Relaxed surfaces of VSc15OsRu8Pt7 (Cm)

Miller indices refer to the conventional cell with roughly a = 12.9 Å, b = 9.1 Å, c = 9.1 Å, beta = 90.0°. A slab's termination, or an adsorbate's site, needn't be the most stable one. Unless it was free, the lattice is the bulk crystal's, which may come from another functional.

A (001) slab (2 Os, 14 Pt, 16 Ru, 30 Sc and 2 V atoms), relaxed in r2SCAN with the first 32 atoms held:
64
Lattice="7.8666 0 0 2.6145 7.4194 0 0 0 30.8003" pbc="T T F"
V 10.427 7.381 11.854
Ru 5.366 0.891 12.01
Sc 2.604 1.843 12.012
Pt 7.867 2.735 12.006
Sc 5.246 3.714 12.001
Ru 2.624 4.765 12.01
Sc 7.866 5.568 11.976
Pt 5.194 6.511 12.006
Ru 1.268 0.897 14.187
Pt 9.196 6.509 14.223
Sc 6.574 1.839 14.259
Pt 3.93 2.782 14.261
Sc 9.174 3.717 14.269
Ru 6.557 4.642 14.266
Sc 3.919 5.589 14.259
Sc 6.555 7.417 14.269
Ru 5.242 0.929 16.535
Sc 2.62 1.855 16.547
Pt 7.876 2.781 16.538
Sc 5.245 3.713 16.532
Ru 2.619 4.635 16.535
Pt 5.24 6.504 16.538
Sc 7.888 5.584 16.566
Sc 10.465 7.408 16.577
Sc 6.552 1.84 18.805
Pt 3.92 2.775 18.828
Sc 9.173 3.753 18.821
Ru 6.553 4.639 18.816
Sc 3.913 5.568 18.805
Sc 6.588 7.404 18.821
Os 1.256 0.889 18.937
Ru 9.217 6.525 18.891
Sc 2.611 1.848 7.436
Sc 5.252 3.718 7.411
Sc 7.875 5.575 7.426
Sc 10.457 7.402 7.467
Ru 5.24 0.91 7.609
Pt 7.873 2.782 7.601
Ru 2.599 4.64 7.609
Pt 5.24 6.501 7.601
Sc 6.541 1.842 9.712
Pt 3.917 2.773 9.746
Sc 9.17 3.75 9.724
Ru 6.547 4.634 9.725
Sc 3.911 5.557 9.712
Sc 6.584 7.402 9.724
Ru 9.216 6.524 9.831
Os 1.244 0.88 9.865
V 0.008 0.006 21.046
Ru 5.366 0.91 21.101
Sc 2.607 1.846 21.091
Pt 7.857 2.763 21.08
Sc 5.251 3.717 21.098
Ru 2.642 4.759 21.101
Sc 7.874 5.574 21.056
Pt 5.217 6.492 21.08
Ru 1.164 0.824 22.997
Pt 3.9 2.761 23.205
Ru 6.551 4.637 23.193
Pt 9.183 6.501 23.16
Sc 6.54 1.846 23.405
Sc 9.122 3.733 23.408
Sc 3.915 5.554 23.405
Sc 6.552 7.363 23.408

A (001) slab (2 Os, 14 Pt, 16 Ru, 30 Sc and 2 V atoms), relaxed in r2SCAN with the first 32 atoms held:
64
Lattice="7.8666 0 0 2.6145 7.4194 0 0 0 30.8882" pbc="T T F"
Sc 6.543 1.833 12.068
Pt 3.911 2.768 12.091
Sc 9.164 3.746 12.084
Ru 6.544 4.632 12.078
Sc 3.904 5.562 12.068
Sc 6.579 7.398 12.084
Os 1.247 0.883 12.2
Ru 9.208 6.519 12.153
V 10.427 7.381 14.198
Sc 5.246 3.714 14.346
Sc 7.866 5.568 14.321
Ru 5.366 0.891 14.354
Sc 2.604 1.843 14.357
Pt 7.867 2.735 14.35
Ru 2.624 4.765 14.354
Pt 5.194 6.511 14.35
Ru 1.268 0.897 16.532
Sc 6.574 1.839 16.603
Pt 3.93 2.782 16.605
Sc 9.174 3.717 16.613
Ru 6.557 4.642 16.611
Sc 3.919 5.589 16.603
Pt 9.196 6.509 16.567
Sc 6.555 7.417 16.613
Ru 5.242 0.929 18.879
Sc 2.62 1.855 18.891
Pt 7.876 2.781 18.882
Sc 5.245 3.713 18.876
Ru 2.619 4.635 18.879
Sc 7.888 5.584 18.91
Pt 5.24 6.504 18.882
Sc 10.465 7.408 18.921
Sc 6.569 1.846 7.469
Sc 9.144 3.704 7.463
Sc 3.924 5.582 7.469
Sc 6.533 7.393 7.463
Ru 1.308 0.926 7.684
Pt 3.92 2.775 7.66
Ru 6.541 4.631 7.689
Pt 9.162 6.486 7.652
Ru 5.232 0.92 9.787
Sc 2.605 1.844 9.794
Pt 7.862 2.776 9.803
Sc 5.238 3.708 9.786
Ru 2.607 4.629 9.787
Sc 7.865 5.568 9.813
Pt 5.231 6.493 9.803
Sc 10.462 7.406 9.818
Sc 6.536 1.864 21.143
Sc 3.93 5.545 21.143
Os 1.278 0.905 21.237
Pt 3.898 2.759 21.239
Sc 9.166 3.76 21.218
Ru 6.563 4.646 21.206
Ru 9.191 6.506 21.172
Sc 6.592 7.396 21.218
V 10.398 7.36 23.116
Ru 5.52 0.854 23.303
Pt 7.839 2.73 23.317
Ru 2.64 4.922 23.303
Pt 5.18 6.486 23.317
Sc 2.517 1.782 23.524
Sc 5.291 3.745 23.472
Sc 7.948 5.626 23.57

A (010) slab (3 Os, 21 Pt, 24 Ru, 45 Sc and 3 V atoms), relaxed in r2SCAN with the first 32 atoms held:
96
Lattice="9.0817 0 0 -0.0156 12.8414 0 0 0 26.3632" pbc="T T F"
Ru 0.002 7.947 11.995
Sc 6.807 0.018 12.107
Ru 4.535 1.611 12.093
Sc 2.267 3.209 12.102
Sc 6.819 3.195 12.131
Pt 0.002 4.84 12.055
Pt 4.534 4.812 12.087
Sc 2.253 6.416 12.071
Sc 6.799 6.439 12.084
Ru 4.527 8.032 12.098
Sc 2.259 9.63 12.089
Sc 6.812 9.615 12.06
Pt 4.526 11.232 12.104
Pt -0.006 11.26 12.136
Sc 2.245 12.837 12.12
Ru 0.01 1.526 12.196
Sc 4.579 0.025 14.368
V 8.937 0.066 14.368
Pt 2.223 1.578 14.368
Ru 6.89 1.557 14.368
Sc 4.564 3.183 14.368
Sc 9.056 3.204 14.368
Ru 2.262 4.811 14.368
Ru 6.812 4.821 14.368
Sc -0.005 6.414 14.368
Sc 4.526 6.42 14.368
Pt 2.253 8.028 14.368
Pt 6.82 8.047 14.368
Sc 4.537 9.636 14.368
Sc 0.002 9.651 14.368
Ru 2.175 11.291 14.368
Os 6.925 11.311 14.368
Sc 2.288 0.003 7.466
Sc 2.258 3.191 7.464
Sc 6.847 3.213 7.486
Sc 2.297 6.364 7.527
Sc 6.78 6.404 7.492
Sc 2.284 9.635 7.526
Sc 6.799 9.583 7.547
Sc 6.798 12.828 7.482
Ru 0.033 1.591 7.693
Ru 4.547 1.609 7.697
Pt 0.024 4.821 7.718
Pt 4.542 4.774 7.681
Ru 4.555 8.029 7.69
Pt 0.007 11.226 7.679
Pt 4.535 11.225 7.67
Ru 0.005 7.827 7.86
V 8.943 6.494 9.734
Pt 2.27 1.606 9.822
Pt 6.826 1.616 9.81
Sc 0.011 3.219 9.809
Sc 4.547 3.202 9.8
Ru 2.197 4.874 9.818
Os 6.912 4.887 9.807
Sc 4.573 6.437 9.802
Pt 2.239 7.992 9.819
Ru 6.847 7.982 9.823
Sc 4.554 9.602 9.807
Sc 9.048 9.617 9.82
Ru 2.262 11.222 9.81
Ru 6.805 11.239 9.803
Sc -0.011 12.837 9.798
Sc 4.529 12.84 9.794
Ru 0.007 1.51 16.534
Sc 6.831 3.186 16.637
Pt -0.003 4.784 16.627
Sc 2.278 6.414 16.642
Sc 6.782 6.437 16.617
Pt 4.54 11.245 16.649
Pt -0.009 11.256 16.618
Sc 2.249 12.832 16.648
Sc 6.815 0.014 16.665
Ru 4.544 1.625 16.681
Sc 2.256 3.213 16.673
Pt 4.536 4.789 16.691
Ru 4.547 8.049 16.689
Ru 9.059 7.988 16.678
Sc 2.258 9.643 16.695
Sc 6.819 9.63 16.713
V 8.97 6.415 18.692
Pt 2.269 1.639 18.777
Pt 6.84 1.663 18.799
Ru 2.023 5.006 18.767
Os 7.024 4.964 18.772
Ru 7.004 7.912 18.814
Pt 2.22 7.951 18.794
Ru 2.306 11.234 18.758
Ru 6.83 11.224 18.791
Sc 4.605 6.449 18.936
Sc 4.556 0.007 18.994
Sc 9.075 -0.001 18.966
Sc 4.571 3.24 18.995
Sc 9.045 9.551 19.032
Sc 4.553 9.651 18.983
Sc 0.009 3.35 19.149

A (110) slab (2 Os, 14 Pt, 16 Ru, 30 Sc and 2 V atoms), relaxed in r2SCAN with the first 28 atoms held:
64
Lattice="7.8666 0 0 0.009 9.0817 0 0 0 29.7844" pbc="T T F"
Sc 6.555 2.276 12.13
Sc 2.598 4.584 12.119
Sc 6.588 6.828 12.114
V 2.569 8.942 12.096
Ru 0.114 0.018 13.025
Ru 3.882 2.195 13.03
Os 3.87 6.945 13.018
Ru 7.856 4.543 13.06
Sc 5.219 0.021 13.978
Sc 1.322 2.267 13.971
Sc 5.235 4.555 13.986
Sc 1.3 6.814 13.969
Pt 2.615 0.015 14.869
Pt 6.545 2.27 14.915
Pt 2.624 4.547 14.912
Pt 6.534 6.837 14.904
Sc 7.861 0.011 15.848
Sc 3.921 2.278 15.85
Sc 7.86 4.541 15.844
Sc 3.921 6.831 15.882
Ru 1.305 2.277 16.774
Ru 5.233 4.545 16.766
Ru 1.301 6.826 16.768
Ru 5.239 0.02 16.899
Sc 6.534 2.27 17.722
Sc 2.636 4.577 17.715
Sc 6.527 6.816 17.697
Sc 2.623 9.069 17.702
Pt 7.83 0.025 7.851
Pt 0.021 4.57 7.862
Sc 5.181 0.056 8.426
Sc 1.349 2.282 8.387
Sc 5.182 4.507 8.401
Sc 1.389 6.845 8.447
Ru 6.497 2.285 9.378
Ru 2.651 4.552 9.405
Ru 6.532 6.825 9.351
Ru 2.637 0.025 9.635
Sc 3.944 6.809 10.216
Sc 3.92 2.289 10.253
Sc 7.859 9.072 10.346
Sc 0.016 4.567 10.351
Pt 5.19 0.017 11.227
Pt 1.327 2.241 11.235
Pt 5.235 4.549 11.208
Ru 1.352 6.885 11.252
Pt 7.81 0.013 18.636
Pt 3.949 2.249 18.636
Ru 3.953 6.869 18.647
Pt 7.849 4.542 18.665
Sc 1.318 2.266 19.488
Sc 1.354 6.835 19.485
Sc 5.189 4.607 19.624
V 5.18 8.967 19.634
Ru 6.449 2.142 20.325
Ru 2.861 0.018 20.42
Os 6.446 7.008 20.393
Ru 2.64 4.542 20.473
Sc 4.108 2.193 21.41
Sc 7.809 4.503 21.448
Sc 3.978 6.866 21.402
Sc 7.62 0.089 21.472
Pt 1.088 6.853 21.949
Pt 1.411 2.238 21.973

A (201) slab (2 Os, 14 Pt, 16 Ru, 30 Sc and 2 V atoms), relaxed in r2SCAN with the first 32 atoms held:
64
Lattice="9.0902 0 0 -4.5451 11.1285 0 0 0 24.1147" pbc="T T F"
Pt 2.313 4.631 10.042
Pt 6.777 4.631 10.042
Sc 2.284 1.842 10.054
Sc 6.806 1.842 10.054
Sc -2.266 7.422 10.067
Sc 2.266 7.422 10.067
Ru -2.275 10.196 10.064
Ru 2.275 10.196 10.064
Os 4.545 2.845 11.241
Sc 4.545 0.018 11.333
Ru 0 2.786 11.368
Sc 0 5.552 11.394
Sc 4.545 5.566 11.352
Pt 0 8.327 11.425
Pt 4.545 8.34 11.379
Sc 4.545 11.125 11.381
Pt 2.281 0.931 12.69
Pt 6.809 0.931 12.69
Sc 2.237 3.731 12.692
Sc 6.853 3.731 12.692
Ru -2.172 6.549 12.744
Ru 2.172 6.549 12.744
Sc -2.248 9.271 12.695
Sc 2.248 9.271 12.695
Sc 0 1.895 14.003
Sc 4.545 1.861 13.987
Pt 4.545 4.643 13.968
Ru 0 4.734 13.989
V 0 7.265 14.025
Sc 4.545 7.428 14
Ru 0 10.106 13.998
Ru 4.545 10.205 14.001
Sc 2.45 5.489 7.429
Sc 6.64 5.489 7.429
Sc 2.372 -0.001 7.519
Sc 6.719 -0.001 7.519
Ru 2.719 2.916 7.704
Ru 6.371 2.916 7.704
Pt -2.255 8.297 7.662
Pt 2.255 8.297 7.662
Sc 0 3.636 8.642
Ru 4.545 0.891 8.738
Ru 0 6.299 8.701
Sc 0 9.208 8.726
Sc 4.545 9.197 8.67
Pt 0 0.808 8.768
V 4.545 3.662 8.799
Ru 4.545 6.291 8.799
Ru 2.27 2.901 15.318
Ru 6.821 2.901 15.318
Sc -2.288 5.635 15.333
Sc 2.288 5.635 15.333
Pt -2.265 8.471 15.304
Pt 2.265 8.471 15.304
Sc 2.27 0.105 15.355
Sc 6.82 0.105 15.355
Os 0 6.716 16.175
Ru 4.545 6.447 16.334
Pt 0 0.956 16.415
Pt 4.545 1.03 16.413
Sc 0 3.809 16.522
Sc 0 9.34 16.546
Sc 4.545 3.816 16.627
Sc 4.545 9.291 16.553

A (20-1) slab (2 Os, 14 Pt, 16 Ru, 30 Sc and 2 V atoms), relaxed in r2SCAN with the first 32 atoms held:
64
Lattice="9.0902 0 0 4.5451 11.1157 0 0 0 24.184" pbc="T T F"
Sc 2.237 0.007 10.11
Sc 6.853 0.007 10.11
Pt 2.313 2.806 10.075
Pt 6.777 2.806 10.075
Sc 2.297 5.554 10.088
Sc 6.793 5.554 10.088
Ru 6.82 8.343 10.083
Ru 11.36 8.343 10.083
Ru 4.545 4.604 11.31
Sc 9.09 1.839 11.394
Sc 4.545 1.883 11.394
Ru 9.09 4.634 11.404
Sc 9.09 7.411 11.398
Sc 4.545 7.463 11.403
Pt 9.09 10.224 11.395
Ru 4.545 10.235 11.488
Sc 2.266 3.713 12.714
Sc 6.824 3.713 12.714
Pt 6.809 6.489 12.716
Pt 11.371 6.489 12.716
Sc 6.806 9.278 12.696
Sc 11.374 9.278 12.696
Ru 2.172 0.898 12.785
Ru 6.918 0.898 12.785
V 4.545 11.045 13.887
Sc 4.545 0.007 14.032
Pt 9.09 2.735 14.021
Pt 4.545 2.783 14.018
Sc 4.545 5.576 14.025
Ru 9.09 8.354 14.024
Os 4.545 8.493 14.037
Sc 9.09 5.573 14.063
Sc 2.437 1.935 7.432
Sc 6.653 1.935 7.432
Sc 6.818 7.47 7.537
Sc 11.362 7.47 7.537
Pt 6.822 10.245 7.686
Pt 11.359 10.245 7.686
Ru 2.712 4.521 7.771
Ru 6.378 4.521 7.771
Ru 9.09 1.094 8.749
Sc 9.09 3.79 8.662
Pt 4.545 6.58 8.727
Sc 9.09 9.376 8.732
Os 4.545 1.141 8.815
V 4.545 3.686 8.806
Pt 9.09 6.602 8.788
Sc 4.545 9.387 8.771
Pt 6.82 10.086 15.306
Pt 11.361 10.086 15.306
Sc 2.291 1.772 15.382
Sc 6.799 1.772 15.382
Ru 2.258 4.524 15.357
Ru 6.833 4.524 15.357
Sc 6.866 7.312 15.405
Sc 11.315 7.312 15.405
Ru 9.09 0.678 16.059
Ru 4.545 0.993 16.379
Pt 4.545 6.445 16.412
Ru 9.09 6.539 16.429
Sc 9.09 3.722 16.578
Sc 9.09 9.231 16.588
Sc 4.545 9.257 16.588
Sc 4.545 3.623 16.658
